Relaxed structures from a DFT study of C on N's site next to Si on Al's site in AlN (P63mc)

They can include metastable forms and reference structures, such as a clean host or a free molecule. Learned potentials proposed many of the starting structures, and made any amorphous part.

A periodic cell (Al149CN149Si, charge +2, net moment 2 μB), relaxed in HSE06:
300
Lattice="15.5237 0 0 -7.7618 13.4439 0 0 0 14.9044" pbc="T T T"
Al 0 1.79 -0.001
Al 3.103 1.79 -0.001
Al 6.206 1.793 0.001
Al 9.314 1.797 0.003
Al 12.422 1.793 0.001
Al -1.553 4.478 0.003
Al 1.552 4.473 0.005
Al 4.656 4.478 0.003
Al 7.761 4.483 0
Al 10.866 4.483 0
Al -3.106 7.169 0.004
Al 0 7.16 0.009
Al 3.104 7.16 0.009
Al 6.21 7.169 0.004
Al 9.314 7.171 0
Al -4.658 9.858 0.001
Al -1.555 9.856 0.006
Al 1.552 9.853 0.023
Al 4.659 9.856 0.006
Al 7.762 9.858 0.001
Al -6.21 12.547 -0.001
Al -3.108 12.548 0.002
Al 0.001 12.544 0.006
Al 3.103 12.544 0.006
Al 6.212 12.548 0.002
N -0.001 1.791 1.896
N 3.105 1.791 1.896
N 6.209 1.793 1.896
N 9.314 1.795 1.897
N 12.419 1.793 1.896
N -1.552 4.482 1.898
N 1.552 4.481 1.9
N 4.656 4.482 1.898
N 7.761 4.483 1.896
N 10.867 4.483 1.896
N -3.104 7.172 1.9
N 0.001 7.171 1.902
N 3.103 7.171 1.902
N 6.207 7.172 1.9
N 9.314 7.172 1.896
N -4.656 9.859 1.898
N -1.55 9.858 1.9
N 1.552 9.861 1.916
N 4.654 9.858 1.9
N 7.76 9.859 1.898
N -6.21 12.546 1.896
N -3.103 12.547 1.898
N 0.004 12.545 1.904
N 3.1 12.545 1.904
N 6.207 12.547 1.898
Al 1.552 0.895 2.481
Al 4.655 0.897 2.482
Al 7.76 0.904 2.478
Al 10.867 0.904 2.478
Al 13.973 0.897 2.482
Al -0.001 3.583 2.483
Al 3.105 3.583 2.483
Al 6.209 3.588 2.481
Al 9.314 3.592 2.481
Al 12.418 3.588 2.481
Al -1.555 6.272 2.486
Al 1.552 6.27 2.488
Al 4.658 6.272 2.486
Al 7.762 6.276 2.482
Al 10.865 6.276 2.482
Al -3.108 8.962 2.486
Al -0.006 8.957 2.488
Al 3.109 8.957 2.488
Al 6.212 8.962 2.486
Al 9.314 8.963 2.483
Al -1.558 11.65 2.482
Al 4.661 11.65 2.482
Al -4.659 11.651 2.483
Al 1.552 11.655 2.495
Al 7.763 11.651 2.483
N 1.552 0.896 4.38
N 4.657 0.897 4.38
N 7.76 0.907 4.378
N 10.868 0.907 4.378
N 13.971 0.897 4.38
N -0.001 3.585 4.381
N 3.104 3.585 4.381
N 6.208 3.591 4.379
N 9.314 3.592 4.379
N 12.419 3.591 4.379
N -1.551 6.277 4.385
N 1.552 6.275 4.389
N 4.655 6.277 4.385
N 7.761 6.278 4.38
N 10.867 6.279 4.38
N -3.102 8.966 4.387
N -0.002 8.962 4.391
N 3.106 8.962 4.391
N 6.206 8.966 4.387
N 9.314 8.965 4.382
N -1.556 11.65 4.385
N 4.66 11.65 4.385
N -4.658 11.651 4.382
N 1.552 11.659 4.414
N 7.762 11.651 4.382
Al 1.552 9.847 4.934
Al -0.021 12.567 4.937
Al 3.125 12.567 4.937
Al 0.002 1.793 4.963
Al 3.102 1.793 4.963
Al 6.202 1.803 4.96
Al 9.314 1.806 4.957
Al 12.426 1.803 4.96
Al -1.551 4.482 4.964
Al 1.552 4.477 4.965
Al 4.655 4.482 4.964
Al 7.761 4.488 4.962
Al 10.867 4.488 4.962
Al -3.107 7.171 4.965
Al -0.001 7.164 4.969
Al 3.105 7.164 4.969
Al 6.21 7.171 4.965
Al 9.314 7.173 4.964
Al -4.659 9.86 4.966
Al -1.556 9.858 4.969
Al 4.66 9.858 4.969
Al 7.763 9.86 4.966
Al -6.21 12.549 4.963
Al -3.113 12.552 4.962
Al 6.217 12.552 4.962
N 0 1.792 6.863
N 3.104 1.792 6.863
N 6.204 1.801 6.861
N 9.314 1.803 6.86
N 12.423 1.801 6.861
N -1.548 4.486 6.864
N 1.552 4.48 6.865
N 4.652 4.486 6.864
N 7.76 4.488 6.862
N 10.868 4.488 6.862
N -3.102 7.174 6.866
N 0.004 7.178 6.879
N 3.099 7.178 6.879
N 6.206 7.174 6.866
N 9.314 7.174 6.863
N -4.653 9.859 6.867
N -1.539 9.859 6.882
N 1.552 9.865 6.866
N 4.643 9.859 6.882
N 7.757 9.859 6.867
N -6.21 12.547 6.863
N -3.104 12.549 6.865
N 6.208 12.549 6.865
N -0.013 12.569 6.859
N 3.117 12.569 6.859
Al 1.552 11.68 7.233
Al 1.552 0.896 7.447
Al 4.654 0.902 7.444
Al 7.757 0.929 7.434
Al 10.87 0.929 7.434
Al 13.974 0.902 7.444
Al 0 3.583 7.447
Al 3.104 3.583 7.447
Al 6.207 3.597 7.443
Al 9.314 3.602 7.444
Al 12.421 3.597 7.443
Al -1.556 6.273 7.446
Al 4.66 6.273 7.446
Al 7.762 6.28 7.447
Al 10.865 6.28 7.447
Al -3.107 8.961 7.449
Al 0.005 8.959 7.437
Al 3.099 8.959 7.437
Al 6.21 8.961 7.449
Al 9.314 8.963 7.447
Al -4.661 11.651 7.444
Al -1.563 11.654 7.435
Al 4.667 11.654 7.435
Al 7.765 11.651 7.444
Al 1.552 6.262 7.45
N 1.552 0.893 9.346
N 4.662 0.896 9.346
N 7.76 0.927 9.337
N 10.867 0.927 9.337
N 13.965 0.896 9.346
N -0.003 3.582 9.347
N 3.107 3.582 9.347
N 6.208 3.599 9.343
N 9.314 3.599 9.344
N 12.419 3.599 9.343
N -1.549 6.282 9.347
N 4.652 6.282 9.347
N 7.759 6.284 9.346
N 10.869 6.284 9.346
N 9.314 8.966 9.347
N -4.655 11.648 9.344
N -1.542 11.649 9.341
N 4.646 11.649 9.34
N 7.758 11.648 9.344
N 1.552 6.258 9.352
N -3.079 8.967 9.35
N 0.083 8.965 9.389
N 3.021 8.965 9.389
N 6.183 8.967 9.35
C 1.552 11.472 9.405
Al 0.002 1.79 9.933
Al 3.102 1.79 9.933
Al 6.193 1.822 9.933
Al 9.314 1.824 9.936
Al 12.435 1.822 9.933
Al -1.551 4.481 9.934
Al 1.552 4.459 9.937
Al 4.654 4.481 9.934
Al 7.761 4.494 9.933
Al 10.867 4.494 9.933
Al -3.105 7.17 9.938
Al 6.209 7.17 9.938
Al 9.314 7.174 9.934
Al -4.655 9.856 9.933
Al 7.759 9.856 9.933
Al -6.21 12.546 9.933
Al -3.126 12.555 9.935
Al 6.23 12.555 9.935
Al 0.003 7.117 9.953
Al 3.1 7.117 9.953
Si 1.552 9.71 9.993
Al -1.549 9.864 9.951
Al 4.653 9.864 9.951
Al -0.112 12.649 9.962
Al 3.216 12.649 9.962
N -0.002 1.787 11.829
N 3.106 1.787 11.829
N 6.213 1.789 11.828
N 9.314 1.795 11.829
N 12.415 1.789 11.828
N -1.553 4.477 11.83
N 1.552 4.473 11.833
N 4.656 4.477 11.83
N 7.76 4.483 11.83
N 10.867 4.483 11.83
N -3.101 7.169 11.833
N 0.001 7.157 11.837
N 3.103 7.157 11.837
N 6.205 7.169 11.833
N 9.314 7.171 11.831
N 1.552 9.814 11.755
N -4.653 9.857 11.829
N -1.542 9.855 11.833
N 4.645 9.855 11.833
N 7.757 9.857 11.829
N -6.21 12.544 11.829
N -3.098 12.543 11.827
N 0.007 12.543 11.822
N 3.097 12.543 11.822
N 6.202 12.543 11.827
Al 1.552 0.893 12.419
Al 4.656 0.896 12.421
Al 7.765 0.916 12.432
Al 10.863 0.916 12.432
Al 13.972 0.896 12.421
Al -0.002 3.578 12.422
Al 3.106 3.578 12.422
Al 6.211 3.587 12.421
Al 9.314 3.596 12.421
Al 12.417 3.587 12.421
Al -1.561 6.261 12.428
Al 1.552 6.253 12.435
Al 4.665 6.261 12.428
Al 7.763 6.275 12.421
Al 10.864 6.275 12.421
Al -0.026 8.929 12.438
Al 3.13 8.929 12.438
Al -3.112 8.957 12.424
Al 6.216 8.957 12.424
Al 9.314 8.962 12.419
Al -4.66 11.648 12.421
Al -1.565 11.642 12.433
Al 1.552 11.646 12.411
Al 4.668 11.642 12.433
Al 7.764 11.648 12.421
N 1.552 0.894 14.315
N 4.659 0.893 14.315
N 7.764 0.889 14.318
N 10.863 0.889 14.318
N 13.969 0.893 14.315
N -0.001 3.582 14.317
N 3.105 3.582 14.317
N 6.21 3.583 14.316
N 9.314 3.584 14.315
N 12.417 3.583 14.316
N -1.552 6.273 14.32
N 1.552 6.27 14.323
N 4.656 6.273 14.32
N 7.761 6.275 14.316
N 10.867 6.275 14.316
N -3.101 8.963 14.317
N 0.008 8.962 14.316
N 3.096 8.962 14.316
N 6.205 8.963 14.317
N 9.314 8.964 14.315
N -1.547 11.649 14.318
N 1.552 11.633 14.295
N 4.651 11.649 14.318
N -4.655 11.65 14.315
N 7.759 11.65 14.315

A periodic cell (Al149CN149Si, charge +1, net moment 1 μB), relaxed in HSE06:
300
Lattice="15.5237 0 0 -7.7618 13.4439 0 0 0 14.9044" pbc="T T T"
Al 0 1.791 0
Al 3.104 1.791 0
Al -1.553 4.479 0.003
Al 1.552 4.477 0.005
Al 4.657 4.479 0.002
Al 7.762 4.48 -0.001
Al 10.866 4.48 -0.001
Al -3.106 7.169 0.003
Al 0 7.166 0.006
Al 3.104 7.166 0.006
Al 6.21 7.169 0.003
Al 9.314 7.169 0
Al -4.658 9.857 0.001
Al -1.554 9.857 0.001
Al 1.552 9.858 0.012
Al 4.658 9.857 0.002
Al 7.762 9.857 0.001
Al -6.21 12.547 0
Al -3.107 12.547 0
Al 6.211 12.547 0
N 0 1.793 1.897
N 3.104 1.793 1.897
N 6.209 1.793 1.895
N 9.314 1.793 1.894
N 12.418 1.793 1.895
N -1.552 4.483 1.899
N 1.552 4.483 1.901
N 4.656 4.483 1.899
N 7.761 4.482 1.896
N 10.866 4.482 1.896
N -3.104 7.171 1.9
N 0.001 7.173 1.902
N 3.103 7.173 1.902
N 6.208 7.171 1.9
N 9.314 7.17 1.898
N -4.656 9.858 1.898
N -1.55 9.858 1.898
N 1.552 9.862 1.906
N 4.654 9.858 1.899
N 7.76 9.858 1.898
N -6.21 12.547 1.897
N -3.104 12.547 1.897
N 0.003 12.546 1.894
N 3.101 12.546 1.894
N 6.208 12.547 1.898
Al 1.552 0.896 2.482
Al 4.656 0.897 2.481
Al 7.761 0.9 2.477
Al 10.867 0.9 2.477
Al 13.972 0.897 2.481
Al -0.001 3.585 2.484
Al 3.105 3.585 2.484
Al 6.209 3.587 2.482
Al 9.314 3.587 2.481
Al 12.418 3.586 2.482
Al -1.553 6.274 2.486
Al 1.552 6.274 2.489
Al 4.657 6.274 2.486
Al 7.762 6.274 2.483
Al 10.866 6.274 2.483
Al -3.106 8.962 2.486
Al -0.002 8.962 2.489
Al 3.106 8.962 2.489
Al 6.21 8.962 2.486
Al 9.314 8.962 2.484
Al -4.658 11.651 2.482
Al -1.554 11.651 2.481
Al 1.552 11.656 2.488
Al 4.658 11.651 2.481
Al 7.762 11.651 2.482
N 1.552 0.897 4.379
N 4.656 0.898 4.378
N 7.76 0.902 4.377
N 10.867 0.902 4.377
N 13.971 0.898 4.379
N 0 3.587 4.382
N 3.104 3.587 4.382
N 6.208 3.589 4.38
N 9.314 3.588 4.379
N 12.42 3.589 4.38
N -1.55 6.278 4.386
N 1.552 6.278 4.39
N 4.653 6.278 4.386
N 7.761 6.276 4.382
N 10.867 6.276 4.382
N -3.102 8.965 4.387
N 0.001 8.967 4.392
N 3.102 8.967 4.392
N 6.206 8.965 4.387
N 9.314 8.964 4.383
N -4.658 11.651 4.38
N -1.554 11.651 4.383
N 1.552 11.66 4.395
N 4.658 11.651 4.383
N 7.762 11.651 4.38
Al 0.001 1.794 4.965
Al 3.103 1.794 4.965
Al 6.205 1.799 4.962
Al 9.314 1.799 4.962
Al 12.423 1.798 4.963
Al -1.551 4.483 4.966
Al 1.552 4.481 4.967
Al 4.655 4.483 4.966
Al 7.761 4.484 4.965
Al 10.866 4.484 4.965
Al -3.106 7.171 4.968
Al 0 7.171 4.973
Al 3.104 7.171 4.973
Al 6.21 7.171 4.968
Al 9.314 7.171 4.967
Al -4.658 9.86 4.967
Al -1.554 9.86 4.972
Al 1.552 9.864 4.954
Al 4.658 9.86 4.973
Al 7.762 9.86 4.968
Al -6.21 12.549 4.964
Al -3.111 12.551 4.962
Al -0.012 12.56 4.952
Al 3.115 12.56 4.953
Al 6.214 12.551 4.962
N 0.001 1.795 6.863
N 3.103 1.795 6.863
N 6.203 1.799 6.861
N 9.314 1.796 6.862
N 12.424 1.799 6.861
N -1.549 4.487 6.866
N 1.552 4.484 6.866
N 4.653 4.487 6.866
N 7.76 4.483 6.864
N 10.867 4.483 6.864
N -3.103 7.172 6.867
N 0.004 7.183 6.88
N 3.1 7.183 6.88
N 6.207 7.172 6.867
N 9.314 7.171 6.865
N -4.655 9.859 6.868
N -1.542 9.858 6.882
N 1.552 9.879 6.877
N 4.646 9.858 6.882
N 7.758 9.859 6.868
N -6.21 12.549 6.862
N -3.11 12.551 6.86
N -0.013 12.562 6.862
N 3.115 12.562 6.863
N 6.213 12.55 6.86
Al 1.552 0.897 7.449
Al 4.652 0.9 7.447
Al 7.755 0.917 7.446
Al 10.872 0.916 7.447
Al 13.975 0.9 7.448
Al 0 3.585 7.45
Al 3.104 3.585 7.449
Al 6.206 3.591 7.448
Al 9.314 3.591 7.449
Al 12.421 3.591 7.448
Al 3.095 8.97 7.45
Al -4.662 11.653 7.448
Al -1.569 11.656 7.447
Al 1.55 11.69 7.353
Al 4.672 11.656 7.448
Al 7.765 11.653 7.448
Al -1.554 6.276 7.45
Al 1.552 6.269 7.454
Al 4.657 6.276 7.45
Al 7.762 6.275 7.45
Al 10.866 6.275 7.45
Al -3.106 8.961 7.452
Al 0.009 8.97 7.45
Al 6.209 8.961 7.452
Al 9.314 8.962 7.45
N 1.552 0.895 9.348
N 4.653 0.897 9.347
N 7.751 0.904 9.342
N 10.876 0.904 9.343
N 13.974 0.897 9.347
N -0.001 3.584 9.348
N 3.105 3.584 9.348
N 6.206 3.591 9.346
N 9.314 3.583 9.348
N 12.421 3.591 9.347
N 7.759 6.275 9.349
N 10.868 6.275 9.349
N 9.314 8.96 9.349
N -4.666 11.647 9.346
N -1.594 11.648 9.341
N 4.698 11.648 9.342
N 7.77 11.647 9.346
N -1.546 6.282 9.35
N 1.552 6.262 9.353
N 4.65 6.282 9.35
N -3.085 8.96 9.352
N 0.085 8.971 9.393
N 3.019 8.971 9.393
N 6.189 8.96 9.352
C 1.553 11.534 9.447
Al 0.002 1.792 9.935
Al 3.102 1.792 9.935
Al 6.199 1.802 9.933
Al 9.314 1.79 9.932
Al 12.428 1.802 9.934
Al -1.551 4.481 9.936
Al 1.552 4.466 9.939
Al 4.655 4.481 9.935
Al 7.762 4.481 9.934
Al 10.866 4.481 9.934
Al -3.106 7.167 9.939
Al 6.21 7.167 9.939
Al 9.314 7.168 9.936
Al -4.655 9.857 9.933
Al -1.551 9.871 9.944
Al 4.655 9.872 9.944
Al 7.759 9.857 9.933
Al -6.21 12.546 9.935
Al -3.131 12.552 9.936
Al -0.077 12.566 9.92
Al 3.181 12.565 9.923
Al 6.235 12.552 9.936
Al 0.007 7.136 9.951
Al 3.097 7.136 9.951
Si 1.552 9.789 9.975
N 0 1.79 11.833
N 3.104 1.79 11.832
N 6.208 1.79 11.83
N 9.314 1.788 11.829
N 12.42 1.791 11.831
N -1.552 4.479 11.833
N 1.552 4.476 11.835
N 4.656 4.479 11.833
N 7.761 4.479 11.832
N 10.867 4.479 11.832
N -3.103 7.167 11.835
N 0.001 7.159 11.839
N 3.104 7.16 11.839
N 6.207 7.167 11.835
N 9.314 7.168 11.833
N 1.552 9.822 11.755
N -4.655 9.856 11.831
N -1.547 9.855 11.832
N 4.651 9.855 11.832
N 7.759 9.856 11.831
N -6.21 12.545 11.833
N -3.107 12.545 11.833
N -0.006 12.542 11.822
N 3.111 12.543 11.825
N 6.212 12.545 11.833
Al 1.552 0.894 12.42
Al 4.655 0.895 12.42
Al 7.761 0.9 12.416
Al 10.867 0.901 12.417
Al 13.973 0.895 12.421
Al -0.001 3.58 12.423
Al 3.105 3.58 12.423
Al 6.21 3.584 12.42
Al 9.314 3.584 12.417
Al 12.418 3.584 12.42
Al -1.559 6.265 12.427
Al 1.552 6.26 12.433
Al 4.663 6.265 12.427
Al 7.763 6.271 12.421
Al 10.865 6.271 12.421
Al -0.02 8.94 12.427
Al 3.124 8.94 12.427
Al -3.11 8.958 12.421
Al 6.214 8.958 12.421
Al 9.314 8.96 12.419
Al -4.66 11.649 12.422
Al -1.562 11.648 12.423
Al 4.667 11.649 12.424
Al 7.765 11.649 12.422
Al 1.553 11.657 12.39
N 1.552 0.895 14.317
N 4.657 0.894 14.317
N 7.763 0.89 14.313
N 10.865 0.891 14.313
N 13.971 0.894 14.317
N -0.001 3.584 14.319
N 3.105 3.584 14.319
N 6.209 3.584 14.317
N 9.314 3.583 14.315
N 12.419 3.584 14.317
N -1.552 6.274 14.321
N 1.552 6.272 14.324
N 4.656 6.274 14.321
N 7.761 6.273 14.318
N 10.867 6.273 14.318
N -3.102 8.962 14.317
N 0.007 8.963 14.311
N 3.097 8.963 14.311
N 6.206 8.962 14.317
N 9.314 8.962 14.316
N -4.657 11.649 14.318
N -1.552 11.648 14.316
N 1.552 11.636 14.288
N 4.656 11.648 14.317
N 7.761 11.649 14.318
Al 6.209 1.791 14.902
Al 9.314 1.792 14.9
Al 12.419 1.791 14.902
Al 0.001 12.543 14.898
Al 3.103 12.543 14.898

A periodic cell (Al149CN149Si), relaxed in HSE06:
300
Lattice="15.5237 0 0 -7.7618 13.4439 0 0 0 14.9044" pbc="T T T"
Al -0.001 1.792 0.001
Al 3.104 1.792 0.001
Al 6.209 1.793 0
Al 9.314 1.795 -0.001
Al 12.419 1.793 0
Al -1.553 4.481 0.002
Al 1.552 4.479 0.004
Al 4.657 4.481 0.003
Al 7.762 4.481 0
Al 10.866 4.481 0
Al -3.106 7.17 0.001
Al 0 7.169 -0.001
Al 3.103 7.169 -0.001
Al 6.21 7.17 0.001
Al 9.314 7.17 0.001
Al -4.657 9.858 0
Al 7.761 9.858 0
Al -6.21 12.547 0.001
Al -3.107 12.548 0.001
Al 6.211 12.548 0.001
N 0 1.793 1.899
N 3.104 1.793 1.899
N 6.207 1.794 1.897
N 9.314 1.795 1.894
N 12.42 1.794 1.897
N -1.553 4.482 1.9
N 1.552 4.482 1.901
N 4.656 4.482 1.9
N 7.761 4.482 1.898
N 10.866 4.482 1.898
N -3.105 7.17 1.9
N 0 7.17 1.895
N 3.104 7.17 1.895
N 6.208 7.17 1.9
N 9.314 7.17 1.899
N -4.657 9.858 1.899
N -1.552 9.856 1.892
N 1.552 9.858 1.891
N 4.656 9.856 1.892
N 7.761 9.858 1.899
N -6.21 12.547 1.899
N -3.106 12.548 1.898
N 0.001 12.546 1.881
N 3.103 12.546 1.881
N 6.21 12.548 1.898
Al 1.552 0.896 2.485
Al 4.657 0.896 2.484
Al 7.762 0.895 2.474
Al 10.865 0.895 2.474
Al 13.97 0.896 2.484
Al -0.001 3.584 2.486
Al 3.105 3.584 2.486
Al 6.209 3.585 2.485
Al 9.314 3.585 2.484
Al 12.418 3.585 2.485
Al -1.552 6.274 2.486
Al 1.552 6.275 2.486
Al 4.656 6.274 2.486
Al 7.761 6.274 2.485
Al 10.866 6.274 2.485
Al -3.104 8.963 2.486
Al -0.002 8.962 2.479
Al 3.106 8.962 2.479
Al 6.208 8.963 2.486
Al 9.314 8.963 2.486
Al -4.657 11.651 2.485
Al -1.55 11.651 2.476
Al 1.552 11.654 2.473
Al 4.654 11.651 2.476
Al 7.761 11.651 2.485
N 1.552 0.896 4.382
N 4.657 0.896 4.381
N 7.761 0.898 4.371
N 10.866 0.898 4.371
N 13.971 0.896 4.381
N -0.001 3.585 4.383
N 3.104 3.585 4.383
N 6.209 3.586 4.383
N 9.314 3.586 4.382
N 12.419 3.586 4.383
N -1.551 6.275 4.385
N 1.552 6.276 4.386
N 4.655 6.275 4.385
N 7.761 6.275 4.383
N 10.867 6.275 4.383
N -3.103 8.964 4.386
N -0.004 8.961 4.373
N 3.108 8.961 4.373
N 6.206 8.964 4.386
N 9.314 8.963 4.385
N -1.553 11.649 4.374
N 4.657 11.649 4.374
N -4.658 11.651 4.383
N 1.552 11.653 4.365
N 7.761 11.651 4.383
Al 1.552 9.86 4.944
Al -0.001 1.791 4.968
Al 3.105 1.791 4.968
Al 6.211 1.791 4.966
Al 9.314 1.79 4.965
Al 12.416 1.791 4.966
Al -1.553 4.481 4.969
Al 1.552 4.481 4.968
Al 4.657 4.481 4.969
Al 7.762 4.481 4.969
Al 10.866 4.481 4.969
Al -3.105 7.171 4.969
Al 0 7.174 4.971
Al 3.104 7.174 4.971
Al 6.209 7.171 4.969
Al 9.314 7.17 4.969
Al -4.657 9.859 4.97
Al -1.549 9.861 4.97
Al 4.652 9.861 4.97
Al 7.76 9.859 4.97
Al -6.21 12.547 4.968
Al -3.103 12.547 4.966
Al 0 12.549 4.96
Al 3.104 12.549 4.96
Al 6.207 12.547 4.966
N 1.552 9.849 6.822
N -0.005 12.552 6.845
N 3.109 12.552 6.845
N 0 1.792 6.866
N 3.104 1.793 6.866
N 6.209 1.794 6.864
N 9.314 1.791 6.864
N 12.418 1.794 6.864
N -1.552 4.484 6.868
N 1.552 4.482 6.866
N 4.656 4.484 6.868
N 7.762 4.482 6.867
N 10.866 4.482 6.867
N -3.104 7.171 6.868
N 0.001 7.177 6.876
N 3.103 7.177 6.876
N 6.208 7.171 6.868
N 9.314 7.17 6.867
N -4.654 9.858 6.87
N -1.541 9.857 6.878
N 4.645 9.857 6.878
N 7.758 9.858 6.87
N -6.21 12.547 6.865
N -3.105 12.547 6.863
N 6.209 12.547 6.863
Al 0.022 8.974 7.443
Al 3.082 8.974 7.443
Al 1.552 0.895 7.452
Al 4.658 0.896 7.451
Al 7.762 0.89 7.453
Al 10.865 0.89 7.453
Al 13.969 0.896 7.451
Al -0.001 3.584 7.451
Al 3.105 3.584 7.451
Al 6.209 3.584 7.451
Al 9.314 3.581 7.452
Al 12.418 3.584 7.451
Al -1.552 6.276 7.451
Al 1.552 6.271 7.452
Al 4.656 6.276 7.451
Al 7.761 6.274 7.452
Al 10.866 6.274 7.452
Al -3.099 8.964 7.453
Al 6.203 8.964 7.453
Al 9.314 8.963 7.453
Al 1.552 11.642 7.454
Al -4.656 11.653 7.452
Al -1.546 11.66 7.456
Al 4.65 11.66 7.456
Al 7.76 11.653 7.452
N 4.653 0.899 9.349
N 13.975 0.899 9.349
N -0.001 3.585 9.35
N 3.104 3.585 9.35
N 6.206 3.591 9.349
N 12.422 3.591 9.349
N -4.663 11.65 9.349
N 7.767 11.65 9.349
N 1.552 0.896 9.35
N 7.752 0.902 9.351
N 10.875 0.902 9.35
N 9.314 3.584 9.351
N -1.545 6.284 9.351
N 1.552 6.263 9.351
N 4.648 6.284 9.351
N 7.759 6.276 9.351
N 10.869 6.276 9.351
N -3.083 8.963 9.353
N 0.086 8.978 9.387
N 3.018 8.978 9.387
N 6.187 8.963 9.353
N 9.314 8.962 9.351
C 1.552 11.556 9.399
N -1.581 11.657 9.351
N 4.685 11.657 9.351
Al 0 1.792 9.936
Al 3.104 1.792 9.936
Al 6.207 1.795 9.935
Al 9.314 1.783 9.934
Al 12.42 1.795 9.935
Al -1.551 4.483 9.935
Al 1.552 4.471 9.938
Al 4.655 4.483 9.935
Al 7.762 4.48 9.935
Al 10.866 4.48 9.935
Al -3.103 7.171 9.938
Al 0.012 7.153 9.946
Al 3.092 7.153 9.946
Al 6.206 7.171 9.938
Al 9.314 7.17 9.936
Al -4.652 9.859 9.933
Al -1.538 9.88 9.938
Si 1.552 9.865 9.948
Al 4.642 9.88 9.938
Al 7.755 9.859 9.933
Al -6.21 12.547 9.936
Al -0.013 12.542 9.947
Al 3.117 12.542 9.947
Al -3.117 12.551 9.937
Al 6.22 12.551 9.937
N 0.001 1.793 11.835
N 3.103 1.793 11.835
N 6.204 1.797 11.835
N 9.314 1.792 11.835
N 12.423 1.797 11.835
N -1.551 4.482 11.833
N 1.552 4.478 11.835
N 4.655 4.482 11.833
N 7.761 4.482 11.834
N 10.867 4.482 11.834
N -3.104 7.169 11.835
N 0 7.161 11.836
N 3.104 7.161 11.836
N 6.208 7.169 11.835
N 9.314 7.17 11.834
N 1.552 9.818 11.753
N -4.656 9.858 11.832
N -1.547 9.858 11.832
N 4.651 9.858 11.832
N 7.76 9.858 11.832
N -6.21 12.547 11.835
N -3.113 12.548 11.836
N 6.217 12.548 11.836
N -0.026 12.559 11.858
N 3.129 12.559 11.858
Al 1.552 0.895 12.421
Al 4.656 0.897 12.421
Al 7.757 0.902 12.423
Al 10.87 0.902 12.423
Al 13.972 0.897 12.421
Al -0.001 3.583 12.422
Al 3.105 3.583 12.422
Al 6.209 3.586 12.42
Al 9.314 3.584 12.418
Al 12.419 3.586 12.42
Al -1.557 6.269 12.423
Al 1.552 6.264 12.427
Al 4.66 6.269 12.423
Al 7.762 6.273 12.421
Al 10.865 6.273 12.421
Al -0.011 8.948 12.415
Al 3.114 8.948 12.415
Al -3.105 8.962 12.418
Al 6.209 8.962 12.418
Al 9.314 8.962 12.418
Al -4.66 11.651 12.421
Al -1.562 11.656 12.426
Al 1.552 11.662 12.355
Al 4.666 11.656 12.426
Al 7.764 11.651 12.422
N 1.552 0.896 14.319
N 4.656 0.896 14.319
N 7.761 0.901 14.32
N 10.866 0.901 14.32
N 13.971 0.896 14.319
N -0.001 3.585 14.32
N 3.104 3.585 14.32
N 6.208 3.587 14.318
N 9.314 3.588 14.317
N 12.419 3.587 14.318
N -1.553 6.274 14.319
N 1.552 6.271 14.32
N 4.656 6.274 14.319
N 7.761 6.275 14.319
N 10.866 6.275 14.319
N -3.105 8.961 14.315
N 0.005 8.963 14.305
N 3.099 8.962 14.306
N 6.208 8.961 14.315
N 9.314 8.962 14.317
N -4.659 11.65 14.319
N -1.56 11.647 14.32
N 1.552 11.637 14.276
N 4.663 11.647 14.32
N 7.763 11.65 14.319
Al -1.553 9.858 14.9
Al 1.552 9.862 14.901
Al 4.657 9.858 14.901
Al 0.003 12.543 14.882
Al 3.101 12.543 14.882
